Relaxed structures from a DFT study of interstitial H at the extrinsic stacking fault on (111) in Ge (Fd-3m)

They can include metastable forms, forms that only their symmetry keeps from distorting, and reference structures, such as a clean host or a free molecule. Many lattices were held, and may come from another functional. Learned potentials proposed many of the starting structures, and made any amorphous part.

A periodic cell with the fault and a point defect at one site (168 Ge and 1 H atoms, charge +1), relaxed in r2SCAN:
169
Lattice="12.0491 -6.9566 0 0 13.9131 0 0 0 22.9983" pbc="T T T"
Ge 6.025 -3.477 2.433
Ge 10.022 -3.464 2.41
Ge 4.025 -0.002 2.419
Ge 8.035 0.004 2.432
Ge 2.01 3.49 2.419
Ge 6.046 3.492 2.409
Ge 10.043 3.479 2.432
Ge 0 6.959 2.433
Ge 4.02 6.959 2.432
Ge 8.033 6.961 2.432
Ge 12.043 6.955 2.42
Ge 2.01 10.414 2.41
Ge 12.034 -4.625 3.199
Ge 6.03 -1.158 3.247
Ge 4.036 2.332 3.197
Ge 2.01 5.804 3.246
Ge 10.039 5.798 3.247
Ge 2.01 12.736 3.198
Ge 8.033 -4.635 3.251
Ge 10.042 -1.155 3.251
Ge 8.036 2.321 3.251
Ge 6.027 5.802 3.251
Ge 0 9.277 3.251
Ge 4.02 9.277 3.252
Ge 8.029 -4.634 5.711
Ge 11.98 -4.596 5.655
Ge 6.031 -1.161 5.703
Ge 10.037 -1.155 5.711
Ge 8.037 2.323 5.711
Ge 4.086 2.36 5.654
Ge 2.009 5.806 5.703
Ge 6.029 5.801 5.711
Ge 10.035 5.795 5.703
Ge 0 9.272 5.711
Ge 4.017 9.273 5.711
Ge 2.009 12.675 5.655
Ge 2.009 1.161 6.112
Ge 4.033 -2.321 6.538
Ge 8.036 -2.318 6.54
Ge 6.037 1.151 6.538
Ge 10.042 1.162 6.539
Ge 8.032 4.639 6.54
Ge 12.035 4.635 6.538
Ge 0.005 4.656 6.538
Ge 4.014 4.655 6.538
Ge 2.009 8.121 6.54
Ge 6.026 8.118 6.539
Ge 10.03 8.107 6.538
H 2.017 1.157 7.78
Ge 4.033 -2.321 9.02
Ge 8.036 -2.318 9.018
Ge 6.037 1.15 9.019
Ge 10.041 1.162 9.019
Ge 8.031 4.639 9.018
Ge 12.034 4.635 9.02
Ge 0.005 4.656 9.019
Ge 4.013 4.655 9.019
Ge 2.009 8.121 9.018
Ge 6.025 8.118 9.019
Ge 10.03 8.106 9.019
Ge 2.008 1.161 9.448
Ge 8.029 -4.634 9.846
Ge 10.037 -1.156 9.846
Ge 8.036 2.323 9.846
Ge 6.028 5.801 9.846
Ge 0 9.272 9.847
Ge 4.016 9.272 9.847
Ge 11.979 -4.596 9.9
Ge 6.031 -1.162 9.854
Ge 4.085 2.36 9.901
Ge 2.008 5.806 9.854
Ge 10.034 5.795 9.855
Ge 2.008 12.675 9.902
Ge 8.033 -4.636 12.301
Ge 6.03 -1.159 12.307
Ge 10.042 -1.155 12.301
Ge 8.036 2.321 12.301
Ge 2.01 5.804 12.307
Ge 6.027 5.801 12.301
Ge 10.039 5.797 12.308
Ge 0 9.277 12.302
Ge 4.019 9.277 12.302
Ge 12.033 -4.625 12.351
Ge 4.036 2.332 12.352
Ge 2.01 12.735 12.353
Ge 6.025 -3.479 13.124
Ge 10.023 -3.465 13.146
Ge 4.024 -0.002 13.135
Ge 8.036 0.004 13.124
Ge 12.047 0.003 13.124
Ge 2.009 3.488 13.135
Ge 6.045 3.492 13.147
Ge 10.042 3.477 13.124
Ge 4.02 6.959 13.124
Ge 8.031 6.961 13.124
Ge 12.043 6.955 13.135
Ge 2.009 10.414 13.147
Ge 6.024 -3.477 15.604
Ge 10.035 -3.472 15.62
Ge -0.001 0.001 15.612
Ge 4.018 0.001 15.612
Ge 8.033 0.003 15.603
Ge 2.008 3.481 15.612
Ge 6.031 3.484 15.621
Ge 10.042 3.48 15.604
Ge -0.001 6.958 15.603
Ge 4.018 6.958 15.603
Ge 8.033 6.96 15.603
Ge 2.009 10.429 15.621
Ge 8.03 -4.636 16.428
Ge 2.009 -1.16 16.427
Ge 6.028 -1.158 16.423
Ge 10.041 -1.152 16.428
Ge -0.001 2.322 16.427
Ge 4.019 2.322 16.427
Ge 8.039 2.32 16.428
Ge 12.047 2.318 16.428
Ge 2.009 5.801 16.423
Ge 6.027 5.804 16.428
Ge 10.04 5.799 16.423
Ge 4.021 9.274 16.428
Ge 8.03 -4.636 18.884
Ge 2.008 -1.159 18.883
Ge 6.025 -1.157 18.878
Ge 10.04 -1.155 18.884
Ge -0.001 2.321 18.883
Ge 4.018 2.322 18.883
Ge 8.036 2.321 18.884
Ge 12.048 2.318 18.884
Ge 2.008 5.799 18.878
Ge 6.026 5.802 18.884
Ge 10.042 5.799 18.879
Ge 4.018 9.275 18.884
Ge 10.04 -5.795 19.694
Ge 4.019 -2.318 19.694
Ge 8.032 -2.315 19.693
Ge 2.009 1.162 19.695
Ge 6.027 1.161 19.694
Ge 10.042 1.162 19.702
Ge 0 4.642 19.694
Ge 4.017 4.642 19.694
Ge 8.036 4.641 19.693
Ge 2.009 8.116 19.693
Ge 6.026 8.118 19.702
Ge 0 11.595 19.694
Ge 8.028 -2.313 22.149
Ge 8.04 4.644 22.148
Ge 2.009 8.112 22.149
Ge 10.039 -5.794 22.151
Ge 4.019 -2.319 22.151
Ge 2.009 1.162 22.151
Ge 6.029 1.162 22.15
Ge 10.042 1.162 22.158
Ge -0.001 4.643 22.15
Ge 4.019 4.643 22.15
Ge 6.026 8.118 22.158
Ge 0 11.594 22.151
Ge 6.026 -3.476 22.973
Ge 10.036 -3.472 22.955
Ge 0 0.002 22.961
Ge 4.019 0.002 22.961
Ge 8.034 0.003 22.972
Ge 2.009 3.483 22.96
Ge 6.032 3.485 22.954
Ge 10.043 3.48 22.972
Ge 0.001 6.959 22.973
Ge 4.018 6.96 22.972
Ge 8.034 6.96 22.972
Ge 2.01 10.43 22.956
